Relaxed structures from a DFT study of these cases:
- the reaction Al* + CO(g) → Al(CO)* at the added Al atom (originally bonded to 5 F) on α-AlF3(01-12) with one added AlF3 unit
- the reaction Al(CO)* + 3 F* → AlF3(CO)(g) at the added Al atom (originally bonded to 5 F) on α-AlF3(01-12) with one added AlF3 unit
- the reaction Al* + 3 F* → AlF3(g) at the added Al atom (originally bonded to 5 F) on α-AlF3(01-12) with one added AlF3 unit
- the reaction Al* + 3 F* + CO(g) → AlF3(CO)(g) at the added Al atom (originally bonded to 5 F) on α-AlF3(01-12) with one added AlF3 unit
- the added Al atom (originally bonded to 5 F) carrying 1 CO on α-AlF3(01-12) with one added AlF3 unit
- the etch reaction AlF3(s) + CO(g) → AlF3(CO)(g) of bulk AlF3 (R-3c)

They can include metastable forms and reference structures, such as a clean host or a free molecule. Learned potentials proposed many of the starting structures, and made any amorphous part.

A slab (49 Al, 1 C, 147 F and 1 O atoms), relaxed in r2SCAN+rVV10 with the first 56 atoms held:
198
Lattice="13.872 0 0 0.5614 13.8607 0 0 0 32.5" pbc="T T F"
F 6.68 0.451 6
F 13.616 0.451 6.001
F 3.353 3.916 6
F 10.285 3.914 6.001
F 6.958 7.379 6.001
F 13.898 7.383 6
F 3.633 10.847 6
F 10.57 10.849 6.001
F 1.965 0.369 7.363
F 8.901 0.369 7.363
F 3.991 1.794 7.396
F 10.927 1.794 7.397
F 5.574 3.834 7.363
F 12.509 3.834 7.362
F 0.663 5.26 7.395
F 7.6 5.259 7.396
F 2.246 7.3 7.363
F 9.181 7.299 7.362
F 4.272 8.725 7.396
F 11.207 8.725 7.395
F 5.854 10.765 7.363
F 12.791 10.765 7.363
F 0.944 12.19 7.396
F 7.88 12.19 7.396
Al 0.153 0.141 7.579
Al 7.089 0.141 7.579
Al 3.762 3.606 7.579
Al 10.697 3.606 7.58
Al 0.434 7.072 7.579
Al 7.37 7.071 7.579
Al 4.042 10.536 7.579
Al 10.978 10.537 7.579
Al 3.605 0.18 7.966
Al 10.541 0.18 7.967
Al 0.277 3.646 7.966
Al 7.214 3.645 7.967
Al 3.886 7.111 7.966
Al 10.822 7.111 7.965
Al 0.559 10.576 7.966
Al 7.494 10.576 7.966
F 6.93 1.913 8.076
F 13.866 1.913 8.076
F 2.002 3.298 8.083
F 8.938 3.297 8.086
F 3.603 5.378 8.076
F 10.539 5.378 8.075
F 5.611 6.763 8.085
F 12.546 6.763 8.082
F 7.211 8.843 8.075
F 14.147 8.843 8.077
F 2.283 10.227 8.084
F 9.219 10.228 8.083
F 3.883 12.308 8.076
F 10.819 12.308 8.077
F 5.891 13.693 8.084
F 12.827 13.693 8.084
F 11.065 3.344 9.419
F 0.812 6.819 9.417
F 7.742 6.806 9.428
F 4.424 10.244 9.413
F 11.357 10.277 9.43
F 8.05 13.728 9.418
F 4.119 3.352 9.461
F 1.077 13.758 9.456
F 3.283 0.626 9.595
F 10.259 0.601 9.626
F 6.897 4.062 9.618
F 13.829 4.081 9.598
F 3.574 7.508 9.624
F 10.497 7.543 9.612
F 7.188 10.998 9.617
F 14.12 10.992 9.619
F 5.479 0.588 10.832
F 4.569 12.387 10.812
F 0.662 2.019 10.926
F 7.623 2.011 10.886
F 2.132 4.063 10.919
F 9.047 4.065 10.871
F 11.194 5.494 10.878
F 5.726 7.513 10.892
F 12.659 7.553 10.863
F 7.877 8.941 10.89
F 0.955 8.959 10.894
F 2.417 10.985 10.876
F 9.353 10.997 10.889
F 11.511 12.419 10.902
F 12.414 0.619 10.953
F 4.262 5.461 10.95
Al 7.229 0.273 11.131
Al 10.795 3.751 11.131
Al 0.539 7.226 11.13
Al 7.478 7.2 11.147
Al 4.166 10.656 11.122
Al 11.108 10.681 11.15
Al 0.293 0.276 11.219
Al 3.877 3.72 11.224
Al 3.762 0.257 11.278
Al 0.392 3.766 11.301
Al 10.95 7.223 11.348
Al 10.701 0.289 11.375
Al 7.341 3.738 11.362
Al 4.011 7.191 11.368
Al 0.702 10.685 11.365
Al 7.639 10.672 11.352
F 3.505 1.996 11.629
F 10.417 2.052 11.621
F 5.607 3.387 11.613
F 12.507 3.441 11.581
F 7.097 5.503 11.621
F 14.004 5.537 11.567
F 2.25 6.895 11.621
F 9.198 6.893 11.617
F 3.779 8.961 11.615
F 10.703 8.984 11.621
F 5.884 10.349 11.608
F 12.821 10.346 11.627
F 7.392 12.437 11.616
F 14.317 12.43 11.615
F 2.591 13.778 11.588
F 9.505 13.811 11.619
F 6.919 0.739 12.869
F 10.451 4.226 12.86
F 7.163 7.659 12.889
F 14.084 7.704 12.864
F 3.865 11.119 12.861
F 10.805 11.153 12.89
F 0.076 0.627 12.985
F 0.738 3.57 12.988
F 3.655 4.107 12.993
F 4.803 13.742 12.957
F 11.101 0.035 13.1
F 7.692 3.478 13.099
F 4.387 6.919 13.091
F 11.339 6.951 13.072
F 8.03 10.389 13.073
F 1.099 10.466 13.1
F 2.24 0.665 14.284
F 4.298 2.03 14.33
F 12.585 4.263 14.321
F 9.097 0.646 14.416
F 11.221 2.199 14.438
F 0.906 5.664 14.386
F 2.373 7.588 14.419
F 9.309 7.567 14.406
F 4.545 9.032 14.419
F 11.488 9.097 14.41
F 6.013 10.999 14.41
F 8.201 12.525 14.389
Al 7.37 0.4 14.505
Al 10.866 3.921 14.506
F 7.838 5.597 14.464
Al 7.564 7.334 14.54
Al 0.628 7.399 14.51
Al 4.272 10.756 14.502
Al 11.218 10.839 14.541
F 12.963 11.07 14.461
F 5.692 4.037 14.588
F 1.304 12.586 14.607
Al 3.969 0.3 14.68
Al 0.489 0.495 14.757
Al 3.941 3.761 14.762
Al 0.444 3.938 14.751
Al 10.881 0.428 14.935
F 13.912 2.203 14.873
F 2.178 3.472 14.899
Al 4.125 7.272 14.922
Al 11.073 7.353 14.906
Al 7.788 10.781 14.906
F 5.721 0.027 15.041
Al 7.46 3.841 14.968
Al 0.855 10.84 14.965
F 9.265 3.546 15.091
F 10.726 5.556 15.146
F 5.934 7.003 15.116
F 12.879 7.052 15.105
F 0.515 9.028 15.126
F 7.459 8.984 15.148
F 2.659 10.475 15.121
F 9.587 10.495 15.109
F 4.154 12.435 15.063
F 12.661 0.125 15.18
F 7.191 2.017 15.161
F 3.762 5.491 15.157
F 11.09 12.482 15.151
F 3.726 0.647 16.394
F 0.223 4.267 16.394
F 10.536 0.852 16.507
F 1.277 0.962 16.502
F 3.765 3.112 16.546
F 3.835 7.71 16.502
F 10.781 7.778 16.487
F 7.477 11.236 16.476
F 7.27 4.231 16.573
F 0.561 11.15 16.572
Al 2.689 1.814 17.229
C 1.47 3.308 18.176
F 3.021 1.406 18.787
O 1.026 3.938 18.986

A slab (49 Al, 1 C, 147 F and 1 O atoms), relaxed in r2SCAN+rVV10 with the first 56 atoms held:
198
Lattice="13.872 0 0 0.5614 13.8607 0 0 0 32.5" pbc="T T F"
F 6.68 0.451 6
F 13.616 0.451 6.001
F 3.353 3.916 6
F 10.285 3.914 6.001
F 6.958 7.379 6.001
F 13.898 7.383 6
F 3.633 10.847 6
F 10.57 10.849 6.001
F 1.965 0.369 7.363
F 8.901 0.369 7.363
F 3.991 1.794 7.396
F 10.927 1.794 7.397
F 5.574 3.834 7.363
F 12.509 3.834 7.362
F 0.663 5.26 7.395
F 7.6 5.259 7.396
F 2.246 7.3 7.363
F 9.181 7.299 7.362
F 4.272 8.725 7.396
F 11.207 8.725 7.395
F 5.854 10.765 7.363
F 12.791 10.765 7.363
F 0.944 12.19 7.396
F 7.88 12.19 7.396
Al 0.153 0.141 7.579
Al 7.089 0.141 7.579
Al 3.762 3.606 7.579
Al 10.697 3.606 7.58
Al 0.434 7.072 7.579
Al 7.37 7.071 7.579
Al 4.042 10.536 7.579
Al 10.978 10.537 7.579
Al 3.605 0.18 7.966
Al 10.541 0.18 7.967
Al 0.277 3.646 7.966
Al 7.214 3.645 7.967
Al 3.886 7.111 7.966
Al 10.822 7.111 7.965
Al 0.559 10.576 7.966
Al 7.494 10.576 7.966
F 6.93 1.913 8.076
F 13.866 1.913 8.076
F 2.002 3.298 8.083
F 8.938 3.297 8.086
F 3.603 5.378 8.076
F 10.539 5.378 8.075
F 5.611 6.763 8.085
F 12.546 6.763 8.082
F 7.211 8.843 8.075
F 14.147 8.843 8.077
F 2.283 10.227 8.084
F 9.219 10.228 8.083
F 3.883 12.308 8.076
F 10.819 12.308 8.077
F 5.891 13.693 8.084
F 12.827 13.693 8.084
F 11.073 3.34 9.42
F 0.811 6.81 9.421
F 7.747 6.804 9.425
F 4.419 10.262 9.421
F 11.358 10.271 9.424
F 1.09 13.738 9.428
F 8.035 13.728 9.419
F 4.12 3.353 9.456
F 3.287 0.608 9.607
F 10.239 0.603 9.618
F 6.909 4.066 9.617
F 13.851 4.075 9.612
F 3.575 7.52 9.62
F 10.504 7.537 9.613
F 7.181 10.998 9.615
F 14.119 11.002 9.616
F 5.462 0.582 10.874
F 12.403 0.606 10.902
F 0.669 2.016 10.887
F 7.621 2.007 10.873
F 2.136 4.062 10.945
F 9.067 4.065 10.878
F 4.274 5.473 10.932
F 11.207 5.486 10.88
F 5.735 7.523 10.881
F 12.668 7.539 10.87
F 7.881 8.942 10.884
F 0.948 8.954 10.88
F 2.412 10.995 10.884
F 9.348 10.993 10.876
F 4.559 12.399 10.856
F 11.5 12.413 10.883
Al 7.219 0.273 11.132
Al 10.813 3.744 11.138
Al 0.548 7.214 11.137
Al 7.484 7.2 11.143
Al 4.162 10.665 11.138
Al 11.1 10.674 11.14
Al 0.281 0.278 11.151
Al 3.89 3.731 11.214
Al 3.745 0.266 11.321
Al 0.409 3.753 11.343
Al 10.957 7.214 11.348
Al 7.635 10.671 11.349
Al 10.688 0.282 11.356
Al 7.358 3.737 11.356
Al 4.02 7.203 11.361
Al 0.696 10.679 11.353
F 3.499 2.011 11.626
F 10.425 2.043 11.617
F 5.621 3.388 11.607
F 12.524 3.422 11.588
F 7.105 5.501 11.619
F 14.022 5.521 11.6
F 2.262 6.895 11.616
F 9.204 6.888 11.612
F 3.773 8.974 11.613
F 10.708 8.977 11.614
F 5.88 10.351 11.613
F 12.816 10.352 11.615
F 7.389 12.435 11.615
F 14.317 12.44 11.616
F 2.56 13.799 11.601
F 9.496 13.808 11.613
F 0.03 0.721 12.904
F 6.908 0.74 12.865
F 10.517 4.21 12.879
F 7.176 7.665 12.881
F 14.102 7.692 12.869
F 3.862 11.138 12.883
F 10.79 11.144 12.877
F 3.662 4.137 12.962
F 4.671 13.777 13.041
F 11.096 0.01 13.072
F 0.721 3.49 13.054
F 7.765 3.461 13.072
F 11.346 6.942 13.068
F 4.414 6.966 13.078
F 1.088 10.416 13.076
F 8.029 10.396 13.068
F 4.265 2.041 14.308
F 9.082 0.647 14.378
F 11.217 2.155 14.409
F 5.758 4.063 14.417
F 0.915 5.628 14.384
F 7.875 5.605 14.431
F 2.386 7.585 14.416
F 9.325 7.576 14.412
F 4.551 9.072 14.447
F 11.484 9.082 14.398
F 6.013 11.037 14.4
F 12.945 11.041 14.429
F 8.202 12.531 14.393
F 1.233 12.552 14.428
Al 7.353 0.405 14.501
Al 10.903 3.89 14.533
F 12.638 4.147 14.487
Al 7.583 7.34 14.531
Al 0.645 7.36 14.515
Al 4.274 10.801 14.529
Al 11.202 10.818 14.526
Al 0.382 0.43 14.58
F 2.15 0.622 14.598
Al 4.023 3.809 14.707
Al 3.946 0.351 14.816
Al 10.834 0.407 14.909
F 2.283 3.503 14.947
Al 7.485 3.85 14.923
Al 0.535 3.878 14.886
Al 4.148 7.305 14.916
Al 11.088 7.339 14.906
Al 0.838 10.804 14.916
Al 7.781 10.789 14.903
F 5.717 0.033 15.039
F 12.622 0.08 15.123
F 7.193 2.029 15.141
F 0.167 2.093 15.071
F 9.289 3.541 15.104
F 3.825 5.536 15.098
F 10.754 5.544 15.129
F 5.958 7.019 15.11
F 12.89 7.036 15.098
F 0.523 9.006 15.13
F 7.459 8.994 15.131
F 2.644 10.506 15.101
F 9.577 10.482 15.105
F 11.069 12.465 15.127
F 4.166 12.459 15.171
F 3.887 0.815 16.511
F 10.51 0.828 16.483
F 4.181 3.333 16.459
F 0.373 4.323 16.491
F 7.224 4.254 16.513
F 3.85 7.717 16.503
F 10.805 7.771 16.486
F 0.56 11.221 16.501
F 7.47 11.234 16.474
F 1.704 1.78 17.217
Al 3.284 2.213 17.531
C 2.418 4.07 18.452
F 4.086 1.928 18.934
O 1.971 4.915 19.031

A slab (49 Al, 1 C, 147 F and 1 O atoms), relaxed in r2SCAN+rVV10 with the first 56 atoms held:
198
Lattice="13.872 0 0 0.5614 13.8607 0 0 0 32.5" pbc="T T F"
F 6.68 0.451 6
F 13.616 0.451 6.001
F 3.353 3.916 6
F 10.285 3.914 6.001
F 6.958 7.379 6.001
F 13.898 7.383 6
F 3.633 10.847 6
F 10.57 10.849 6.001
F 1.965 0.369 7.363
F 8.901 0.369 7.363
F 3.991 1.794 7.396
F 10.927 1.794 7.397
F 5.574 3.834 7.363
F 12.509 3.834 7.362
F 0.663 5.26 7.395
F 7.6 5.259 7.396
F 2.246 7.3 7.363
F 9.181 7.299 7.362
F 4.272 8.725 7.396
F 11.207 8.725 7.395
F 5.854 10.765 7.363
F 12.791 10.765 7.363
F 0.944 12.19 7.396
F 7.88 12.19 7.396
Al 0.153 0.141 7.579
Al 7.089 0.141 7.579
Al 3.762 3.606 7.579
Al 10.697 3.606 7.58
Al 0.434 7.072 7.579
Al 7.37 7.071 7.579
Al 4.042 10.536 7.579
Al 10.978 10.537 7.579
Al 3.605 0.18 7.966
Al 10.541 0.18 7.967
Al 0.277 3.646 7.966
Al 7.214 3.645 7.967
Al 3.886 7.111 7.966
Al 10.822 7.111 7.965
Al 0.559 10.576 7.966
Al 7.494 10.576 7.966
F 6.93 1.913 8.076
F 13.866 1.913 8.076
F 2.002 3.298 8.083
F 8.938 3.297 8.086
F 3.603 5.378 8.076
F 10.539 5.378 8.075
F 5.611 6.763 8.085
F 12.546 6.763 8.082
F 7.211 8.843 8.075
F 14.147 8.843 8.077
F 2.283 10.227 8.084
F 9.219 10.228 8.083
F 3.883 12.308 8.076
F 10.819 12.308 8.077
F 5.891 13.693 8.084
F 12.827 13.693 8.084
F 4.14 3.337 9.425
F 11.073 3.342 9.422
F 0.811 6.803 9.419
F 7.746 6.806 9.424
F 4.426 10.263 9.417
F 11.353 10.272 9.425
F 8.036 13.734 9.422
F 1.079 13.753 9.457
F 3.292 0.614 9.608
F 10.246 0.602 9.621
F 6.896 4.069 9.615
F 13.838 4.057 9.616
F 3.573 7.529 9.616
F 10.505 7.535 9.614
F 7.183 11 9.616
F 14.117 10.996 9.614
F 5.467 0.602 10.856
F 12.403 0.601 10.943
F 0.67 2.011 10.932
F 7.605 2.016 10.888
F 2.132 4.059 10.877
F 9.058 4.066 10.868
F 4.272 5.474 10.892
F 11.205 5.485 10.882
F 5.734 7.524 10.88
F 12.668 7.533 10.875
F 0.949 8.941 10.869
F 7.882 8.948 10.884
F 2.415 10.985 10.868
F 9.345 10.996 10.883
F 4.574 12.407 10.864
F 11.495 12.414 10.89
Al 7.215 0.277 11.138
Al 3.879 3.735 11.143
Al 10.811 3.744 11.139
Al 0.548 7.208 11.136
Al 7.487 7.208 11.141
Al 4.163 10.668 11.129
Al 11.1 10.675 11.143
Al 0.284 0.27 11.214
Al 3.755 0.276 11.322
Al 7.35 3.747 11.349
Al 0.699 10.668 11.349
Al 10.685 0.283 11.364
Al 0.411 3.746 11.351
Al 4.02 7.205 11.352
Al 10.957 7.213 11.351
Al 7.633 10.677 11.352
F 3.505 2.032 11.62
F 10.42 2.048 11.614
F 5.599 3.417 11.609
F 12.525 3.429 11.609
F 7.099 5.509 11.616
F 14.03 5.514 11.596
F 2.266 6.886 11.611
F 9.202 6.889 11.612
F 3.778 8.97 11.613
F 10.705 8.976 11.614
F 12.814 10.343 11.61
F 5.879 10.35 11.61
F 7.38 12.441 11.615
F 14.326 12.418 11.622
F 2.584 13.792 11.611
F 9.486 13.818 11.612
F 6.899 0.738 12.885
F 3.584 4.171 12.892
F 10.476 4.211 12.87
F 7.176 7.675 12.878
F 14.112 7.675 12.872
F 3.858 11.142 12.861
F 10.79 11.14 12.879
F 4.22 0.018 13.037
F 0.038 0.674 12.963
F 11.034 0.015 13.086
F 0.814 3.527 13.056
F 7.731 3.474 13.071
F 4.407 6.917 13.069
F 11.343 6.941 13.071
F 1.095 10.363 13.059
F 8.013 10.407 13.075
F 2.201 0.683 14.306
F 12.636 4.143 14.345
F 1.263 12.496 14.349
F 11.19 2.158 14.434
F 5.708 4.092 14.413
F 0.927 5.633 14.43
F 7.86 5.61 14.414
F 2.397 7.571 14.411
F 9.327 7.563 14.414
F 4.557 9.058 14.357
F 11.474 9.079 14.412
F 6.001 11.019 14.438
F 12.947 11.028 14.411
F 8.124 12.543 14.415
Al 7.311 0.418 14.535
F 9.049 0.628 14.472
Al 10.906 3.893 14.515
Al 7.586 7.348 14.526
Al 0.648 7.364 14.525
Al 4.262 10.783 14.503
Al 11.205 10.817 14.527
F 4.258 2.141 14.589
Al 3.963 3.898 14.557
Al 0.445 0.376 14.7
Al 3.889 0.362 14.813
Al 10.84 0.398 14.929
Al 0.516 3.884 14.888
Al 7.478 3.867 14.91
Al 4.158 7.335 14.904
Al 11.093 7.334 14.914
Al 0.847 10.805 14.896
Al 7.773 10.789 14.92
F 0.218 2.117 15.036
F 5.662 0.106 15.134
F 12.606 0.07 15.075
F 7.166 2.063 15.13
F 2.323 3.597 15.079
F 9.276 3.567 15.097
F 10.778 5.534 15.136
F 5.959 7.025 15.096
F 12.89 7.041 15.098
F 0.531 9.002 15.134
F 7.464 8.992 15.138
F 2.654 10.464 15.101
F 9.57 10.493 15.093
F 4.13 12.454 15.071
F 11.069 12.454 15.147
F 3.856 5.542 15.153
F 0.985 0.178 16.421
F 3.505 0.6 16.512
F 10.567 0.818 16.518
F 7.173 4.272 16.492
F 14.021 4.28 16.464
F 3.881 7.797 16.475
F 10.793 7.758 16.493
F 0.561 11.219 16.48
F 7.484 11.219 16.499
Al 2.076 0.878 17.636
F 2.271 2.522 17.602
C 0.134 1.358 18.729
F 3.044 13.701 18.84
O 13.103 1.68 19.305

A slab (49 Al, 1 C, 147 F and 1 O atoms), relaxed in r2SCAN+rVV10 with the first 56 atoms held:
198
Lattice="13.872 0 0 0.5614 13.8607 0 0 0 32.5" pbc="T T F"
F 6.68 0.451 6
F 13.616 0.451 6.001
F 3.353 3.916 6
F 10.285 3.914 6.001
F 6.958 7.379 6.001
F 13.898 7.383 6
F 3.633 10.847 6
F 10.57 10.849 6.001
F 1.965 0.369 7.363
F 8.901 0.369 7.363
F 3.991 1.794 7.396
F 10.927 1.794 7.397
F 5.574 3.834 7.363
F 12.509 3.834 7.362
F 0.663 5.26 7.395
F 7.6 5.259 7.396
F 2.246 7.3 7.363
F 9.181 7.299 7.362
F 4.272 8.725 7.396
F 11.207 8.725 7.395
F 5.854 10.765 7.363
F 12.791 10.765 7.363
F 0.944 12.19 7.396
F 7.88 12.19 7.396
Al 0.153 0.141 7.579
Al 7.089 0.141 7.579
Al 3.762 3.606 7.579
Al 10.697 3.606 7.58
Al 0.434 7.072 7.579
Al 7.37 7.071 7.579
Al 4.042 10.536 7.579
Al 10.978 10.537 7.579
Al 3.605 0.18 7.966
Al 10.541 0.18 7.967
Al 0.277 3.646 7.966
Al 7.214 3.645 7.967
Al 3.886 7.111 7.966
Al 10.822 7.111 7.965
Al 0.559 10.576 7.966
Al 7.494 10.576 7.966
F 6.93 1.913 8.076
F 13.866 1.913 8.076
F 2.002 3.298 8.083
F 8.938 3.297 8.086
F 3.603 5.378 8.076
F 10.539 5.378 8.075
F 5.611 6.763 8.085
F 12.546 6.763 8.082
F 7.211 8.843 8.075
F 14.147 8.843 8.077
F 2.283 10.227 8.084
F 9.219 10.228 8.083
F 3.883 12.308 8.076
F 10.819 12.308 8.077
F 5.891 13.693 8.084
F 12.827 13.693 8.084
F 4.128 3.348 9.449
F 11.071 3.345 9.424
F 0.811 6.806 9.415
F 7.746 6.806 9.425
F 4.422 10.252 9.415
F 11.351 10.272 9.425
F 8.044 13.731 9.415
F 1.073 13.762 9.469
F 3.282 0.628 9.597
F 10.252 0.607 9.621
F 6.909 4.069 9.618
F 13.846 4.057 9.614
F 3.57 7.524 9.617
F 10.499 7.538 9.612
F 7.179 10.999 9.615
F 14.116 10.991 9.616
F 5.472 0.597 10.827
F 4.57 12.396 10.821
F 7.621 2.017 10.885
F 2.138 4.055 10.93
F 9.066 4.076 10.89
F 4.27 5.471 10.919
F 11.203 5.49 10.883
F 5.731 7.523 10.874
F 12.662 7.541 10.868
F 0.944 8.941 10.877
F 7.875 8.948 10.89
F 2.411 10.982 10.873
F 9.34 10.997 10.881
F 11.494 12.415 10.886
F 12.407 0.608 10.96
F 0.674 2.013 10.957
Al 7.218 0.279 11.126
Al 10.814 3.747 11.141
Al 0.543 7.211 11.129
Al 7.481 7.206 11.141
Al 4.158 10.667 11.126
Al 11.097 10.679 11.142
Al 0.288 0.268 11.245
Al 3.889 3.728 11.194
Al 3.757 0.264 11.287
Al 0.407 3.75 11.34
Al 10.951 7.22 11.347
Al 7.628 10.679 11.35
Al 10.688 0.286 11.363
Al 7.357 3.746 11.358
Al 4.016 7.204 11.351
Al 0.694 10.668 11.356
F 3.518 2.01 11.63
F 10.417 2.053 11.617
F 5.618 3.4 11.613
F 12.523 3.43 11.602
F 7.099 5.508 11.622
F 14.017 5.52 11.578
F 2.26 6.889 11.611
F 9.197 6.892 11.614
F 3.775 8.973 11.613
F 10.697 8.98 11.613
F 12.808 10.342 11.613
F 5.874 10.356 11.613
F 7.38 12.444 11.612
F 14.32 12.413 11.627
F 2.594 13.777 11.599
F 9.487 13.817 11.607
F 6.89 0.745 12.869
F 3.651 4.146 12.947
F 10.527 4.223 12.885
F 7.165 7.667 12.882
F 14.092 7.652 12.871
F 10.779 11.143 12.878
F 3.856 11.156 12.866
F 0.07 0.644 12.993
F 4.809 13.774 12.975
F 11.038 0.008 13.078
F 7.751 3.483 13.085
F 0.733 3.58 13.059
F 4.414 6.948 13.065
F 11.333 6.955 13.07
F 1.089 10.356 13.067
F 8.005 10.407 13.076
F 2.24 0.678 14.283
F 9.058 0.648 14.423
F 4.336 2.077 14.365
F 11.21 2.174 14.4
F 5.751 4.115 14.445
F 2.377 7.59 14.374
F 9.309 7.597 14.411
F 4.547 9.076 14.392
F 11.465 9.09 14.422
F 5.991 11.045 14.43
F 12.935 11.039 14.407
F 1.267 12.481 14.369
F 8.148 12.545 14.404
Al 7.331 0.419 14.508
Al 10.898 3.897 14.539
F 0.923 5.63 14.519
F 7.873 5.619 14.467
Al 0.635 7.371 14.523
Al 7.568 7.355 14.533
Al 4.251 10.805 14.511
Al 11.196 10.832 14.529
F 12.636 4.188 14.583
Al 3.922 0.349 14.691
Al 4.021 3.85 14.666
Al 0.465 0.361 14.789
Al 10.851 0.408 14.911
F 2.31 3.445 14.947
Al 0.538 3.859 14.869
Al 7.49 3.864 14.932
Al 4.133 7.33 14.887
Al 11.07 7.349 14.907
Al 0.834 10.814 14.908
Al 7.766 10.797 14.912
F 0.156 2.13 14.989
F 5.678 0.08 15.098
F 12.591 0.057 15.072
F 7.165 2.049 15.138
F 9.282 3.547 15.115
F 3.792 5.551 15.092
F 10.722 5.555 15.12
F 5.94 7.025 15.103
F 12.872 7.04 15.096
F 0.518 9.001 15.135
F 7.437 9.003 15.142
F 2.652 10.483 15.121
F 9.559 10.495 15.098
F 4.141 12.488 15.119
F 11.047 12.465 15.147
F 1.015 0.277 16.411
F 3.67 0.823 16.458
F 10.526 0.863 16.483
F 4.114 3.42 16.527
F 0.515 4.131 16.546
F 7.212 4.227 16.533
F 3.831 7.757 16.469
F 10.782 7.75 16.496
F 0.523 11.171 16.5
F 7.465 11.236 16.49
Al 3.347 2.188 17.436
C 1.317 2.192 17.845
O 0.357 2.116 18.41
F 3.857 2.084 18.974

A molecule (1 Al, 1 C, 3 F and 1 O atoms), relaxed in r2SCAN+rVV10:
6
pbc="F F F"
Al 0.301 0.539 -0.521
F -0.995 0.585 -1.53
F 0.507 1.77 0.547
F 1.616 -0.333 -0.975
C -0.506 -0.907 0.881
O -0.923 -1.653 1.599
